Relaxed point defects in NiPt5 (Cmmm)

Each is one defect in a periodic cell, named by the atoms that it adds and removes. Nearby atoms may have rearranged, and its site needn't be the most stable one. Unless it was free, the lattice is the bulk crystal's, which may come from another functional.

One Ni vacancy (Ni11Pt60, net moment 22.4 μB), relaxed in r2SCAN:
71
Lattice="-1.9218 -5.8266 -7.8113 7.7492 -0.0207 -7.8113 5.8274 -5.8472 7.8113" pbc="T T T"
Pt 7.784 -7.716 -11.725
Ni 5.828 -5.848 -11.732
Pt 5.834 -7.772 -9.768
Pt 3.885 -5.845 -9.78
Pt 7.768 -5.85 -9.773
Pt 5.822 -3.915 -9.765
Pt 9.727 -9.853 -7.813
Pt 3.91 -7.704 -7.812
Pt 7.783 -7.712 -7.813
Ni 1.951 -5.829 -7.812
Ni 5.827 -5.845 -7.812
Pt 3.862 -3.987 -7.811
Pt 7.744 -3.982 -7.812
Pt 5.836 -1.881 -7.812
Pt 7.784 -9.758 -5.871
Pt 11.65 -9.784 -5.885
Pt 1.949 -7.761 -5.871
Pt 5.835 -7.775 -5.856
Pt 9.714 -7.797 -5.862
Pt 7.768 -5.852 -5.856
Pt -0.012 -5.828 -5.884
Pt 1.941 -3.91 -5.862
Pt 5.819 -3.912 -5.864
Pt 9.694 -3.924 -5.863
Pt 3.885 -1.923 -5.855
Pt 7.757 -1.934 -5.884
Pt 5.845 -0.02 -5.89
Pt 3.885 -5.843 -5.848
Pt 5.818 -9.815 -3.895
Pt 9.708 -9.827 -3.916
Pt 3.908 -7.709 -3.906
Pt 7.789 -7.727 -3.906
Pt 11.666 -7.725 -3.895
Ni 9.707 -5.858 -3.902
Ni 1.948 -5.837 -3.91
Ni 5.827 -5.847 -3.906
Pt -0.011 -3.97 -3.916
Pt 3.866 -3.968 -3.905
Pt 7.747 -3.986 -3.905
Pt 1.947 -1.868 -3.896
Pt 5.837 -1.879 -3.916
Ni 3.875 -0.01 -3.906
Pt 7.77 -9.771 -1.956
Pt 7.77 -5.852 -1.964
Pt 3.887 -5.842 -1.955
Pt 5.82 -3.919 -1.955
Pt 5.81 -11.674 -1.921
Pt 3.898 -9.76 -1.927
Pt 1.961 -7.771 -1.948
Pt 5.836 -7.782 -1.948
Pt 9.714 -7.784 -1.949
Pt 11.667 -5.867 -1.927
Pt 1.941 -3.897 -1.949
Pt 9.705 -3.933 -1.94
Pt 0.005 -1.911 -1.926
Pt 3.871 -1.936 -1.94
Pt 5.819 -9.814 0.001
Pt 3.911 -7.712 0.001
Pt 7.793 -7.707 -0.001
Ni 9.704 -5.865 0.001
Ni 1.953 -5.837 0
Ni 5.828 -5.85 0.001
Pt 3.871 -3.982 0.002
Pt 7.745 -3.99 0
Pt 1.927 -1.841 0.002
Pt 5.833 -7.78 1.954
Pt 3.887 -5.845 1.962
Pt 7.77 -5.85 1.968
Pt 5.821 -3.922 1.956
Ni 5.827 -5.846 3.921
Pt 3.871 -3.978 3.913

One Pt vacancy (Ni12Pt59, net moment 24 μB), relaxed in r2SCAN:
71
Lattice="-1.9218 -5.8266 -7.8113 7.7492 -0.0207 -7.8113 5.8274 -5.8472 7.8113" pbc="T T T"
Pt 3.905 -5.842 -13.656
Pt 7.777 -7.68 -11.753
Ni 5.87 -5.86 -11.759
Pt 5.838 -7.771 -9.771
Pt 7.746 -5.853 -9.776
Pt 0.034 -5.831 -9.752
Pt 3.89 -5.842 -9.764
Pt 5.842 -3.916 -9.786
Pt 9.736 -9.823 -7.799
Pt 3.875 -7.73 -7.799
Pt 7.764 -7.704 -7.814
Ni -1.874 -5.83 -7.767
Ni 1.911 -5.824 -7.769
Ni 5.823 -5.84 -7.815
Pt 3.887 -3.989 -7.809
Pt 7.772 -3.942 -7.81
Pt 5.828 -1.878 -7.803
Pt 11.699 -9.847 -5.876
Pt 7.78 -9.748 -5.857
Pt 5.827 -7.784 -5.86
Pt 9.708 -7.761 -5.861
Pt 3.875 -5.843 -5.873
Pt 7.78 -5.836 -5.862
Pt 1.902 -3.965 -5.87
Pt 9.697 -3.871 -5.856
Pt 3.884 -1.914 -5.87
Pt 1.908 -7.684 -5.841
Pt 5.818 -3.943 -5.847
Pt 7.8 -1.892 -5.847
Pt 0.001 -4.047 -3.968
Pt 5.843 -9.827 -3.903
Pt 9.733 -9.802 -3.918
Pt 3.872 -7.708 -3.918
Pt 7.778 -7.707 -3.907
Pt 11.683 -7.745 -3.915
Ni 5.821 -5.85 -3.9
Ni 1.905 -5.833 -3.95
Ni 9.708 -5.849 -3.904
Pt 3.874 -3.979 -3.914
Pt 7.757 -3.954 -3.907
Pt 1.93 -1.915 -3.907
Pt 5.816 -1.869 -3.908
Ni 3.879 -0.018 -3.902
Pt 1.942 -7.776 -1.958
Pt 9.719 -7.804 -1.957
Pt 5.831 -7.737 -1.976
Pt 7.765 -5.852 -1.953
Pt 11.65 -5.861 -1.965
Pt 1.93 -3.942 -1.989
Pt 7.77 -9.761 -1.946
Pt 3.917 -9.734 -1.947
Pt 3.879 -5.843 -1.941
Pt 9.698 -3.967 -1.929
Pt 5.811 -3.901 -1.948
Pt 0.023 -1.895 -1.917
Pt 3.86 -1.942 -1.931
Pt 5.831 -9.851 0.036
Pt 7.772 -7.751 0.001
Pt 3.916 -7.722 0.006
Ni 5.822 -5.855 -0.002
Ni 9.708 -5.855 -0.005
Ni 1.947 -5.827 -0.006
Pt 3.846 -3.96 0.009
Pt 7.751 -3.997 0.001
Pt 1.952 -1.79 0.062
Pt 5.832 -7.834 1.951
Pt 7.749 -5.869 1.957
Pt 3.89 -5.842 1.953
Pt 5.822 -3.943 1.955
Ni 5.833 -5.857 3.912
Pt 3.864 -3.962 3.9
